Relaxed structures from a DFT study of these cases:
- the reaction O-H* + HfCp(NMe2)3 → O-Hf(C5H5)(NMe2)2* + HNMe2 (with further changes of bonds; HfCp(NMe2)3 = (cyclopentadienyl)tris(dimethylamido)hafnium) on TiN(111), with a full layer of O in the places of the next N, and H on one O in three
- (cyclopentadienyl)tris(dimethylamido)hafnium adsorbed on TiN(111), with a full layer of O in the places of the next N, and H on one O in three

They can include metastable forms and reference structures, such as a clean host or a free molecule. Learned potentials proposed many of the starting structures, and made any amorphous part.

A slab (C11H27HfN39O24Ti48), relaxed in r2SCAN+rVV10 with the first 48 atoms held:
150
Lattice="10.3475 0 0 -5.1737 8.9612 0 0 0 32.5" pbc="T T F"
O 1.725 0 6
O 6.898 0 6
O -0.862 1.494 6
O 4.312 1.494 6
O 1.725 2.987 6
O 6.898 2.987 6
O -0.862 4.481 6
O 4.312 4.481 6
O -3.449 5.974 6
O 1.725 5.974 6
O -0.862 7.468 6
O 4.312 7.468 6
Ti 3.449 0 6.95
Ti 8.623 0 6.95
Ti 0.862 1.494 6.95
Ti 6.036 1.494 6.95
Ti -1.725 2.987 6.95
Ti 3.449 2.987 6.95
Ti 0.862 4.481 6.95
Ti 6.036 4.481 6.95
Ti -1.725 5.974 6.95
Ti 3.449 5.974 6.95
Ti -4.312 7.468 6.95
Ti 0.862 7.468 6.95
N 0 0 8.17
N 5.174 0 8.17
N 2.587 1.494 8.17
N 7.761 1.494 8.17
N 0 2.987 8.17
N 5.174 2.987 8.17
N -2.587 4.481 8.17
N 2.587 4.481 8.17
N 0 5.974 8.17
N 5.174 5.974 8.17
N -2.587 7.468 8.17
N 2.587 7.468 8.17
Ti 1.725 0 9.389
Ti 6.898 0 9.389
Ti -0.862 1.494 9.389
Ti 4.312 1.494 9.389
Ti 1.725 2.987 9.389
Ti 6.898 2.987 9.389
Ti -0.862 4.481 9.389
Ti 4.312 4.481 9.389
Ti -3.449 5.974 9.389
Ti 1.725 5.974 9.389
Ti -0.862 7.468 9.389
Ti 4.312 7.468 9.389
N 3.446 -0.001 10.612
N 0.861 1.497 10.614
N 6.033 1.497 10.609
N -1.72 2.987 10.61
N 3.451 2.987 10.613
N 0.861 4.476 10.614
N 6.033 4.477 10.609
N -1.725 5.979 10.611
N 3.447 5.974 10.615
N -4.307 7.467 10.612
N 0.867 7.466 10.613
N 3.447 8.955 10.611
Ti 2.583 1.496 11.84
Ti 7.76 1.489 11.823
Ti -2.587 4.483 11.824
Ti 2.582 4.477 11.845
Ti 0 5.973 11.834
Ti 5.176 5.972 11.835
Ti -2.584 7.469 11.848
Ti 2.59 7.465 11.849
Ti 0.002 8.96 11.831
Ti 5.173 8.957 11.833
Ti -0.004 2.988 11.852
Ti 5.17 2.987 11.851
N 6.887 2.985 13.049
N -0.855 1.498 13.059
N 4.316 1.506 13.066
N 1.721 2.987 13.083
N -0.854 4.473 13.061
N 4.315 4.467 13.068
N -3.445 5.984 13.062
N 1.726 5.977 13.075
N -0.877 7.466 13.064
N 4.295 7.466 13.067
N 1.73 8.947 13.064
N -3.447 8.957 13.069
Ti 3.49 0.071 14.242
Ti 8.655 0.076 14.246
Ti 6.068 1.438 14.242
Ti 8.55 2.986 14.221
Ti 6.068 4.529 14.243
Ti -1.697 5.898 14.234
Ti 3.492 5.901 14.248
Ti 0.776 7.458 14.244
Ti 5.954 7.472 14.239
Ti 0.899 1.444 14.264
Ti 3.399 2.986 14.283
Ti 0.897 4.528 14.274
O 2.588 1.488 15.284
O 7.758 1.498 15.276
O 2.586 4.482 15.284
O 7.758 4.465 15.287
O -0.008 5.971 15.279
O 5.181 5.97 15.275
O 0.001 8.954 15.258
O 5.169 8.954 15.264
O -0.048 2.987 15.371
O 5.228 2.985 15.359
O -2.585 7.483 15.366
O 2.585 7.467 15.382
H -0.369 3.005 16.328
H -2.575 7.532 16.33
H 2.586 7.456 16.344
H 5.551 3.007 16.357
H 6.439 6.061 17.129
H -1.189 6.007 17.157
H -0.093 0.987 17.318
H 4.822 1.141 17.397
H 1.318 2.862 17.628
H 3.732 3.134 17.558
H 6.527 0.96 17.752
H 4.568 4.66 17.811
H 8.595 1.015 17.875
N 5.811 2.949 17.903
N -0.766 2.887 18.002
H 0.649 4.456 17.965
C -1.85 5.947 18.013
C -3.268 5.98 17.999
C -0.756 1.419 18.075
C 5.625 1.496 18.053
C 4.524 3.621 18.14
C 0.585 3.402 18.24
Hf 7.714 3.652 18.604
H -0.435 1.063 19.063
H 5.378 1.216 19.084
H 4.218 3.591 19.195
H 0.895 3.291 19.29
C -1.436 5.723 19.349
C 6.63 5.778 19.328
H 5.6 5.731 19.649
H -0.415 5.626 19.689
C -2.587 5.619 20.16
N 7.658 2.647 20.382
H -0.603 2.553 20.64
H 5.569 2.812 20.591
C 8.825 2.487 21.222
C 6.46 2.634 21.195
H -2.601 5.432 21.223
H 8.818 1.512 21.73
H 6.332 1.665 21.697
H -1.477 3.258 22.01
H 6.491 3.404 21.984

A slab (C11H27HfN39O24Ti48), relaxed in r2SCAN+rVV10 with the first 48 atoms held:
150
Lattice="10.3475 0 0 -5.1737 8.9612 0 0 0 32.5" pbc="T T F"
O 1.725 0 6
O 6.898 0 6
O -0.862 1.494 6
O 4.312 1.494 6
O 1.725 2.987 6
O 6.898 2.987 6
O -0.862 4.481 6
O 4.312 4.481 6
O -3.449 5.974 6
O 1.725 5.974 6
O -0.862 7.468 6
O 4.312 7.468 6
Ti 3.449 0 6.95
Ti 8.623 0 6.95
Ti 0.862 1.494 6.95
Ti 6.036 1.494 6.95
Ti -1.725 2.987 6.95
Ti 3.449 2.987 6.95
Ti 0.862 4.481 6.95
Ti 6.036 4.481 6.95
Ti -1.725 5.974 6.95
Ti 3.449 5.974 6.95
Ti -4.312 7.468 6.95
Ti 0.862 7.468 6.95
N 0 0 8.17
N 5.174 0 8.17
N 2.587 1.494 8.17
N 7.761 1.494 8.17
N 0 2.987 8.17
N 5.174 2.987 8.17
N -2.587 4.481 8.17
N 2.587 4.481 8.17
N 0 5.974 8.17
N 5.174 5.974 8.17
N -2.587 7.468 8.17
N 2.587 7.468 8.17
Ti 1.725 0 9.389
Ti 6.898 0 9.389
Ti -0.862 1.494 9.389
Ti 4.312 1.494 9.389
Ti 1.725 2.987 9.389
Ti 6.898 2.987 9.389
Ti -0.862 4.481 9.389
Ti 4.312 4.481 9.389
Ti -3.449 5.974 9.389
Ti 1.725 5.974 9.389
Ti -0.862 7.468 9.389
Ti 4.312 7.468 9.389
N 0.857 1.492 10.615
N 6.036 1.498 10.612
N -1.723 2.991 10.615
N 3.452 2.986 10.611
N 0.865 4.477 10.614
N 6.036 4.483 10.614
N -1.725 5.976 10.611
N 3.451 5.973 10.614
N 0.867 7.465 10.613
N 6.034 7.465 10.614
N -1.728 8.958 10.612
N 3.446 8.959 10.611
Ti 5.173 -0.001 11.819
Ti 2.582 1.502 11.821
Ti 7.77 1.49 11.824
Ti 0.001 2.987 11.845
Ti -2.589 4.486 11.843
Ti 2.592 4.478 11.844
Ti -0.008 5.965 11.822
Ti 5.172 5.972 11.82
Ti 5.168 8.956 11.843
Ti 5.176 2.999 11.856
Ti -2.599 7.462 11.854
Ti 2.598 7.46 11.856
N 6.897 0.005 13.058
N -0.864 1.502 13.074
N 4.306 1.487 13.055
N 1.714 2.982 13.073
N 6.885 2.993 13.056
N -0.855 4.473 13.075
N 4.312 4.485 13.065
N 1.737 5.981 13.056
N 6.894 5.971 13.065
N -0.856 7.463 13.056
N 4.314 7.464 13.066
N -3.449 8.945 13.054
Ti 0.893 1.411 14.242
Ti 3.415 2.972 14.247
Ti 8.533 3 14.248
Ti 0.918 4.548 14.247
Ti 6.011 7.478 14.248
Ti 3.469 0.015 14.263
Ti 8.627 0.034 14.261
Ti 6.041 1.467 14.265
Ti 6.058 4.494 14.252
Ti -1.695 5.949 14.257
Ti 3.452 5.947 14.253
Ti 0.84 7.476 14.264
O 5.17 2.983 15.235
O -2.582 7.46 15.232
O 2.591 7.471 15.246
O 2.585 1.485 15.273
O 7.753 1.495 15.281
O -2.59 4.494 15.309
O 2.597 4.473 15.302
O 0.004 5.975 15.279
O -0.002 8.96 15.283
O 5.159 8.953 15.301
O -0.001 2.985 15.385
O 5.17 5.969 15.787
H -0.008 2.984 16.345
H 5.158 3.594 16.549
H -3.096 7.094 16.547
H 3.154 7.169 16.576
H 1.209 6.694 17.281
H 2.716 0.055 17.354
H 3.988 1.968 17.432
H 3.044 3.44 17.394
H -4.202 8.943 17.379
H 2.296 8.928 17.428
H 6.329 2.019 17.455
H -1.147 7.052 17.496
N 5.118 3.727 17.618
N -3.241 7.081 17.612
N 3.25 7.072 17.642
H 7.216 3.506 17.738
H -1.882 5.475 17.742
H 9.179 0.082 17.833
H 2.124 5.274 17.751
Hf 5.186 5.955 17.821
C 3.884 2.955 17.891
C 1.998 6.338 17.949
C -3.305 8.542 17.855
C 6.315 2.955 18.019
C -1.939 6.524 18.036
C 3.09 8.488 18.039
H -3.291 8.781 18.917
H 3.691 2.849 18.958
H 1.707 6.499 18.986
H 6.316 2.748 19.089
H -1.787 6.625 19.11
H 2.828 8.564 19.095
H 7.234 4.738 20.141
C 5.008 4.762 20.221
C 6.311 5.297 20.155
C 4.09 5.82 20.238
C 6.189 6.699 20.214
C 4.83 7.034 20.228
H 4.761 3.717 20.267
H 3.021 5.72 20.315
H -3.342 7.398 20.252
H 4.433 8.033 20.292

A slab (C11H27HfN39O24Ti48), relaxed in r2SCAN+rVV10 with the first 48 atoms held:
150
Lattice="10.3475 0 0 -5.1737 8.9612 0 0 0 32.5" pbc="T T F"
O 1.725 0 6
O 6.898 0 6
O -0.862 1.494 6
O 4.312 1.494 6
O 1.725 2.987 6
O 6.898 2.987 6
O -0.862 4.481 6
O 4.312 4.481 6
O -3.449 5.974 6
O 1.725 5.974 6
O -0.862 7.468 6
O 4.312 7.468 6
Ti 3.449 0 6.95
Ti 8.623 0 6.95
Ti 0.862 1.494 6.95
Ti 6.036 1.494 6.95
Ti -1.725 2.987 6.95
Ti 3.449 2.987 6.95
Ti 0.862 4.481 6.95
Ti 6.036 4.481 6.95
Ti -1.725 5.974 6.95
Ti 3.449 5.974 6.95
Ti -4.312 7.468 6.95
Ti 0.862 7.468 6.95
N 0 0 8.17
N 5.174 0 8.17
N 2.587 1.494 8.17
N 7.761 1.494 8.17
N 0 2.987 8.17
N 5.174 2.987 8.17
N -2.587 4.481 8.17
N 2.587 4.481 8.17
N 0 5.974 8.17
N 5.174 5.974 8.17
N -2.587 7.468 8.17
N 2.587 7.468 8.17
Ti 1.725 0 9.389
Ti 6.898 0 9.389
Ti -0.862 1.494 9.389
Ti 4.312 1.494 9.389
Ti 1.725 2.987 9.389
Ti 6.898 2.987 9.389
Ti -0.862 4.481 9.389
Ti 4.312 4.481 9.389
Ti -3.449 5.974 9.389
Ti 1.725 5.974 9.389
Ti -0.862 7.468 9.389
Ti 4.312 7.468 9.389
N 0.861 1.498 10.614
N 6.036 1.493 10.61
N -1.719 2.989 10.614
N 3.454 2.985 10.615
N 0.863 4.48 10.613
N 6.033 4.475 10.614
N -1.731 5.978 10.613
N 3.449 5.975 10.61
N 0.864 7.466 10.609
N 6.035 7.468 10.615
N -1.73 8.957 10.613
N 3.449 8.959 10.609
Ti 0 0.008 11.837
Ti 5.164 0 11.826
Ti 2.585 1.49 11.844
Ti 7.764 1.498 11.827
Ti -2.588 4.48 11.838
Ti 2.593 4.474 11.834
Ti -0.011 5.974 11.829
Ti 5.175 5.966 11.837
Ti 2.588 7.465 11.848
Ti 0.005 2.995 11.852
Ti 5.183 2.974 11.851
Ti -2.598 7.469 11.854
N 1.728 8.952 13.044
N -0.861 1.492 13.073
N 4.313 1.505 13.064
N 1.714 2.983 13.071
N 6.885 2.99 13.062
N -0.859 4.465 13.066
N 4.309 4.483 13.077
N -3.443 5.984 13.072
N 1.731 5.978 13.052
N -0.867 7.466 13.07
N 4.303 7.464 13.058
N -3.441 8.949 13.073
Ti 3.505 0.064 14.244
Ti 0.903 1.417 14.249
Ti 6.073 1.422 14.218
Ti 3.372 2.998 14.248
Ti 8.54 2.968 14.231
Ti 0.904 4.552 14.235
Ti 6.064 4.553 14.249
Ti -1.682 5.896 14.243
Ti 5.95 7.469 14.244
Ti 8.63 0.01 14.271
Ti 3.451 5.971 14.3
Ti 0.84 7.462 14.259
O 10.333 0.005 15.298
O 2.589 1.49 15.282
O 7.743 1.476 15.309
O 2.587 4.486 15.291
O 7.755 4.476 15.283
O -0.003 5.973 15.273
O 5.166 5.973 15.289
O 2.57 7.48 15.265
O 0.015 8.957 15.304
O 0.007 2.999 15.375
O 5.197 2.967 15.363
O -2.589 7.464 15.384
H 5.36 2.824 16.313
H 0.056 3.068 16.334
H -2.627 7.451 16.344
H 2.013 8.287 16.776
H 3.647 1.642 17.139
H 8.147 3.621 17.13
H 9.528 1.308 17.192
H 4.135 4.08 17.486
H 1.078 6.279 17.523
H 3.282 6.53 17.539
H -0.046 7.62 17.607
H 4.099 8.079 17.698
N 1.983 8.175 17.808
C 8.419 3.06 18.02
C 0.869 7.218 18.04
C 4.156 1.556 18.105
C 9.149 1.847 18.052
H 5.726 4.524 18.103
C 3.272 7.481 18.075
H 4.491 0.508 18.177
N 5.298 2.469 18.224
C 4.875 3.863 18.267
Hf 6.836 1.274 18.762
H 3.426 1.714 18.911
H 0.743 7.05 19.11
H 3.388 7.297 19.145
H 4.415 4.102 19.237
C 8.038 3.37 19.349
C 9.229 1.423 19.405
H 7.453 4.223 19.658
H 9.719 0.527 19.758
C 8.543 2.363 20.206
N 6.102 0.595 20.536
H 4.478 1.913 20.737
H 2.568 8.258 20.8
C 5.026 1.17 21.314
H 8.41 2.311 21.276
C 1.718 8.662 21.355
H 4.315 0.4 21.649
H 1.121 7.805 21.7
H 5.413 1.666 22.219
H 7.288 0.205 22.251

A slab (C11H27HfN39O24Ti48), relaxed in r2SCAN+rVV10 with the first 48 atoms held:
150
Lattice="10.3475 0 0 -5.1737 8.9612 0 0 0 32.5" pbc="T T F"
O 1.725 0 6
O 6.898 0 6
O -0.862 1.494 6
O 4.312 1.494 6
O 1.725 2.987 6
O 6.898 2.987 6
O -0.862 4.481 6
O 4.312 4.481 6
O -3.449 5.974 6
O 1.725 5.974 6
O -0.862 7.468 6
O 4.312 7.468 6
Ti 3.449 0 6.95
Ti 8.623 0 6.95
Ti 0.862 1.494 6.95
Ti 6.036 1.494 6.95
Ti -1.725 2.987 6.95
Ti 3.449 2.987 6.95
Ti 0.862 4.481 6.95
Ti 6.036 4.481 6.95
Ti -1.725 5.974 6.95
Ti 3.449 5.974 6.95
Ti -4.312 7.468 6.95
Ti 0.862 7.468 6.95
N 0 0 8.17
N 5.174 0 8.17
N 2.587 1.494 8.17
N 7.761 1.494 8.17
N 0 2.987 8.17
N 5.174 2.987 8.17
N -2.587 4.481 8.17
N 2.587 4.481 8.17
N 0 5.974 8.17
N 5.174 5.974 8.17
N -2.587 7.468 8.17
N 2.587 7.468 8.17
Ti 1.725 0 9.389
Ti 6.898 0 9.389
Ti -0.862 1.494 9.389
Ti 4.312 1.494 9.389
Ti 1.725 2.987 9.389
Ti 6.898 2.987 9.389
Ti -0.862 4.481 9.389
Ti 4.312 4.481 9.389
Ti -3.449 5.974 9.389
Ti 1.725 5.974 9.389
Ti -0.862 7.468 9.389
Ti 4.312 7.468 9.389
N 8.623 0 10.61
N 0.863 1.495 10.609
N 6.031 1.497 10.614
N -1.723 2.987 10.609
N 3.448 2.986 10.615
N 0.862 4.479 10.61
N 6.03 4.476 10.613
N -1.724 5.974 10.613
N 3.446 5.978 10.614
N -4.306 7.465 10.614
N 0.868 7.469 10.615
N -1.726 8.956 10.614
Ti 5.173 0.001 11.844
Ti 2.587 1.483 11.837
Ti 7.75 1.492 11.826
Ti 0.001 2.988 11.849
Ti 2.589 4.486 11.838
Ti 7.751 4.478 11.83
Ti 0.005 5.979 11.834
Ti 5.172 5.973 11.839
Ti -5.169 8.953 11.826
Ti 5.163 2.987 11.854
Ti -2.582 7.46 11.853
Ti 2.595 7.48 11.851
N -0.86 1.499 13.045
N 4.32 1.504 13.073
N 1.716 2.988 13.058
N 6.894 2.987 13.07
N -0.855 4.474 13.052
N 4.318 4.469 13.073
N -3.446 5.987 13.066
N 1.722 5.97 13.078
N -0.873 7.469 13.071
N 4.298 7.463 13.063
N 1.727 8.947 13.065
N -3.448 8.96 13.074
Ti 8.66 0.069 14.22
Ti 6.092 1.427 14.242
Ti 3.362 2.983 14.244
Ti 6.079 4.556 14.245
Ti -1.682 5.899 14.234
Ti 3.476 5.898 14.249
Ti 0.785 7.454 14.249
Ti 5.953 7.484 14.232
Ti 3.49 0.073 14.25
Ti 0.872 1.478 14.269
Ti 8.601 2.991 14.26
Ti 0.863 4.48 14.3
O 10.33 0.013 15.311
O 2.574 1.483 15.299
O 7.776 1.494 15.304
O -0.017 2.971 15.264
O 2.578 4.478 15.289
O 7.757 4.478 15.274
O 0 5.965 15.291
O 5.169 5.975 15.284
O 0.002 8.96 15.282
O 5.172 2.987 15.384
O -2.578 7.451 15.375
O 2.61 7.485 15.364
H 5.138 2.998 16.344
H -2.526 7.378 16.333
H 2.771 7.631 16.314
H -0.541 2.182 16.775
H 5.538 6.832 17.132
H 1.074 8.873 17.134
H 1.774 0.166 17.193
H 0.763 3.915 17.53
H -1.435 4.202 17.516
H 1.517 6.425 17.498
H 7.761 2.885 17.628
H 1.554 2.352 17.683
N -0.564 2.293 17.808
C -1.657 3.272 18.044
C 5.817 7.389 18.022
C 0.74 2.964 18.067
H 3.098 5.958 18.126
C -3.785 8.593 18.054
C 1.579 8.954 18.102
H 7.105 1.036 18.172
N 2.704 8.022 18.23
C 2.257 6.636 18.28
Hf 9.433 0.236 18.762
H 0.843 8.811 18.905
H 0.865 3.146 19.135
H -1.765 3.453 19.114
H 1.789 6.412 19.25
C 1.476 0.055 19.406
C 5.433 7.084 19.351
H 4.837 6.239 19.661
H 1.979 0.944 19.758
C -4.396 8.086 20.208
N 8.714 0.939 20.534
H 1.878 8.629 20.734
H 0.041 2.19 20.806
C 7.617 0.399 21.309
H -4.528 8.14 21.278
C -0.828 1.819 21.353
H 6.926 1.19 21.633
H -1.403 2.696 21.681
H 2.811 8.86 22.219
H -0.459 1.313 22.26

A slab (C11H27HfN39O24Ti48), relaxed in r2SCAN+rVV10 with the first 48 atoms held:
150
Lattice="10.3475 0 0 -5.1737 8.9612 0 0 0 32.5" pbc="T T F"
O 1.725 0 6
O 6.898 0 6
O -0.862 1.494 6
O 4.312 1.494 6
O 1.725 2.987 6
O 6.898 2.987 6
O -0.862 4.481 6
O 4.312 4.481 6
O -3.449 5.974 6
O 1.725 5.974 6
O -0.862 7.468 6
O 4.312 7.468 6
Ti 3.449 0 6.95
Ti 8.623 0 6.95
Ti 0.862 1.494 6.95
Ti 6.036 1.494 6.95
Ti -1.725 2.987 6.95
Ti 3.449 2.987 6.95
Ti 0.862 4.481 6.95
Ti 6.036 4.481 6.95
Ti -1.725 5.974 6.95
Ti 3.449 5.974 6.95
Ti -4.312 7.468 6.95
Ti 0.862 7.468 6.95
N 0 0 8.17
N 5.174 0 8.17
N 2.587 1.494 8.17
N 7.761 1.494 8.17
N 0 2.987 8.17
N 5.174 2.987 8.17
N -2.587 4.481 8.17
N 2.587 4.481 8.17
N 0 5.974 8.17
N 5.174 5.974 8.17
N -2.587 7.468 8.17
N 2.587 7.468 8.17
Ti 1.725 0 9.389
Ti 6.898 0 9.389
Ti -0.862 1.494 9.389
Ti 4.312 1.494 9.389
Ti 1.725 2.987 9.389
Ti 6.898 2.987 9.389
Ti -0.862 4.481 9.389
Ti 4.312 4.481 9.389
Ti -3.449 5.974 9.389
Ti 1.725 5.974 9.389
Ti -0.862 7.468 9.389
Ti 4.312 7.468 9.389
N 0.861 1.493 10.611
N 6.035 1.499 10.611
N -1.721 2.986 10.614
N 3.454 2.988 10.61
N 0.86 4.475 10.613
N 6.035 4.481 10.613
N -1.726 5.975 10.611
N 3.446 5.977 10.615
N -4.311 7.467 10.612
N 0.864 7.466 10.611
N -1.726 8.958 10.609
N 3.447 8.957 10.614
Ti 5.179 0.001 11.824
Ti 2.585 1.498 11.825
Ti 7.757 1.491 11.841
Ti 2.586 4.476 11.84
Ti 7.762 4.474 11.833
Ti 0.004 5.968 11.83
Ti 5.167 5.976 11.835
Ti 5.168 8.96 11.835
Ti 0.006 2.976 11.85
Ti 5.179 2.995 11.852
Ti -2.588 7.467 11.85
Ti 2.577 7.468 11.851
N -0.857 1.507 13.069
N 4.311 1.491 13.057
N 1.706 2.989 13.064
N 6.879 2.987 13.069
N -0.866 4.483 13.071
N 4.319 4.467 13.068
N -3.45 5.975 13.066
N 1.735 5.987 13.068
N -0.866 7.462 13.05
N 4.316 7.468 13.078
N 1.736 8.945 13.069
N -3.452 8.954 13.053
Ti 3.459 0.019 14.243
Ti 8.679 0.068 14.247
Ti 0.912 1.428 14.238
Ti 6.065 1.418 14.23
Ti 3.37 2.975 14.226
Ti 8.535 2.992 14.24
Ti 0.893 4.559 14.236
Ti 3.497 5.901 14.243
Ti 0.776 7.474 14.245
Ti 6.072 4.544 14.262
Ti -1.722 5.962 14.286
Ti 6.026 7.466 14.297
O 0.01 0.001 15.3
O 5.158 0 15.302
O 2.606 1.479 15.31
O 7.761 1.491 15.272
O -2.585 4.483 15.292
O 2.586 4.475 15.276
O -0.003 5.973 15.278
O 5.174 5.978 15.29
O -2.574 7.48 15.268
O -0.012 2.998 15.372
O 5.149 2.956 15.361
O 2.588 7.466 15.383
H 4.984 2.778 16.307
H -0.069 3.048 16.332
H 2.623 7.451 16.343
H -2.078 8.143 16.787
H 2.113 3.533 17.081
H 0.725 1.216 17.198
H 6.731 1.659 17.181
H 6.196 4.033 17.541
H -3.344 6.43 17.537
H -1.117 6.175 17.581
H -0.006 7.529 17.646
H -4.158 7.978 17.74
N -2.041 8.068 17.828
C 1.127 1.768 18.04
C 1.853 2.982 17.979
H 4.562 4.463 18.045
H 5.844 0.465 18.109
C 6.165 1.519 18.108
C -0.919 7.126 18.081
C -3.328 7.37 18.096
N 5.003 2.411 18.193
C 5.406 3.81 18.269
Hf 3.454 1.208 18.703
H 6.84 1.652 18.964
H -0.794 6.976 19.153
H -3.437 7.162 19.161
C 2.259 3.308 19.298
H 5.796 4.055 19.268
C 1.077 1.356 19.398
H 2.845 4.167 19.587
H 0.599 0.462 19.771
C 1.775 2.308 20.175
N 4.203 0.562 20.487
H 5.714 2.005 20.723
H -2.517 8.109 20.721
H 1.931 2.268 21.243
C 5.179 1.254 21.302
C -1.733 8.601 21.301
H 5.916 0.555 21.724
H -1.091 7.81 21.713
H 2.957 0.145 22.154
H 4.697 1.765 22.152

A slab (C11H27HfN39O24Ti48), relaxed in r2SCAN+rVV10 with the first 48 atoms held:
150
Lattice="10.3475 0 0 -5.1737 8.9612 0 0 0 32.5" pbc="T T F"
O 1.725 0 6
O 6.898 0 6
O -0.862 1.494 6
O 4.312 1.494 6
O 1.725 2.987 6
O 6.898 2.987 6
O -0.862 4.481 6
O 4.312 4.481 6
O -3.449 5.974 6
O 1.725 5.974 6
O -0.862 7.468 6
O 4.312 7.468 6
Ti 3.449 0 6.95
Ti 8.623 0 6.95
Ti 0.862 1.494 6.95
Ti 6.036 1.494 6.95
Ti -1.725 2.987 6.95
Ti 3.449 2.987 6.95
Ti 0.862 4.481 6.95
Ti 6.036 4.481 6.95
Ti -1.725 5.974 6.95
Ti 3.449 5.974 6.95
Ti -4.312 7.468 6.95
Ti 0.862 7.468 6.95
N 0 0 8.17
N 5.174 0 8.17
N 2.587 1.494 8.17
N 7.761 1.494 8.17
N 0 2.987 8.17
N 5.174 2.987 8.17
N -2.587 4.481 8.17
N 2.587 4.481 8.17
N 0 5.974 8.17
N 5.174 5.974 8.17
N -2.587 7.468 8.17
N 2.587 7.468 8.17
Ti 1.725 0 9.389
Ti 6.898 0 9.389
Ti -0.862 1.494 9.389
Ti 4.312 1.494 9.389
Ti 1.725 2.987 9.389
Ti 6.898 2.987 9.389
Ti -0.862 4.481 9.389
Ti 4.312 4.481 9.389
Ti -3.449 5.974 9.389
Ti 1.725 5.974 9.389
Ti -0.862 7.468 9.389
Ti 4.312 7.468 9.389
N 8.625 0.001 10.614
N 0.862 1.491 10.614
N 6.04 1.497 10.615
N -1.722 2.988 10.611
N 3.451 2.982 10.615
N 0.862 4.475 10.613
N 6.032 4.481 10.616
N -1.729 5.976 10.613
N 3.447 5.976 10.611
N 0.867 7.469 10.612
N 6.034 7.468 10.614
N -1.726 8.958 10.611
Ti 5.166 0.007 11.822
Ti 2.585 1.487 11.844
Ti 7.767 1.496 11.843
Ti 5.173 2.988 11.845
Ti 2.598 4.482 11.823
Ti 7.758 4.469 11.825
Ti -0.001 5.973 11.819
Ti 5.168 5.977 11.845
Ti -5.172 8.96 11.821
Ti 0.001 2.974 11.857
Ti -2.599 7.472 11.855
Ti 2.597 7.475 11.856
N 1.719 0 13.065
N 4.32 1.498 13.072
N 9.486 1.49 13.066
N 1.712 2.979 13.056
N 6.89 2.991 13.077
N -0.869 4.482 13.059
N 4.313 4.47 13.076
N -3.45 5.987 13.056
N 1.724 5.966 13.056
N -0.857 7.467 13.056
N 4.314 7.469 13.064
N 1.736 8.953 13.054
Ti 8.624 0.026 14.246
Ti 6.091 1.424 14.244
Ti 3.363 2.971 14.243
Ti 6.066 4.564 14.249
Ti 3.475 0.019 14.25
Ti 0.883 1.475 14.252
Ti 8.59 3.001 14.266
Ti 0.864 4.504 14.263
Ti 3.455 5.937 14.258
Ti -1.705 5.955 14.266
Ti 0.837 7.457 14.261
Ti 6.01 7.455 14.25
O -0.005 2.985 15.248
O -2.587 7.465 15.238
O 2.587 7.461 15.232
O 2.587 1.478 15.3
O 7.773 1.5 15.301
O -2.588 4.486 15.284
O 2.581 4.475 15.279
O 0 5.974 15.283
O 5.161 5.982 15.31
O 0.005 8.957 15.275
O 5.173 2.984 15.385
O 0.009 0.004 15.786
H 5.177 2.987 16.346
H 3.135 7.783 16.542
H 0.042 2.366 16.576
H -3.134 7.736 16.556
H 1.656 3.599 17.167
H 1.197 8.355 17.274
H 3.36 0.418 17.374
H -2.514 5.864 17.436
H -0.8 4.105 17.548
H 2.102 6.119 17.501
H -1.135 7.767 17.456
H 7.39 0.784 17.554
N 0.121 2.223 17.64
H 3.838 5.877 17.621
N -3.227 7.834 17.625
N 3.226 7.89 17.607
H 2.24 2.068 17.796
H 8.435 2.771 17.838
H 6.127 5.975 17.828
Hf -5.164 8.951 17.821
C 1.457 2.817 17.906
C -1.894 8.424 17.892
C 2.028 8.72 17.882
C -3.243 6.413 18.039
C 3.009 6.48 17.996
C -0.926 3.163 18.091
H 1.49 3.239 18.91
H 1.758 8.704 18.937
H -1.705 8.546 18.958
H -3.006 6.315 19.099
H 2.915 6.364 19.075
H -0.85 3.342 19.163
C 9.495 0.823 20.196
C 0.562 0.941 20.231
H 8.779 1.628 20.228
H 5.291 6.606 20.185
C 5.208 7.682 20.174
H 3.022 8.002 20.241
C 4.012 8.418 20.208
C -4.073 8.609 20.23
H 1.125 1.855 20.3
H -3.028 8.362 20.294
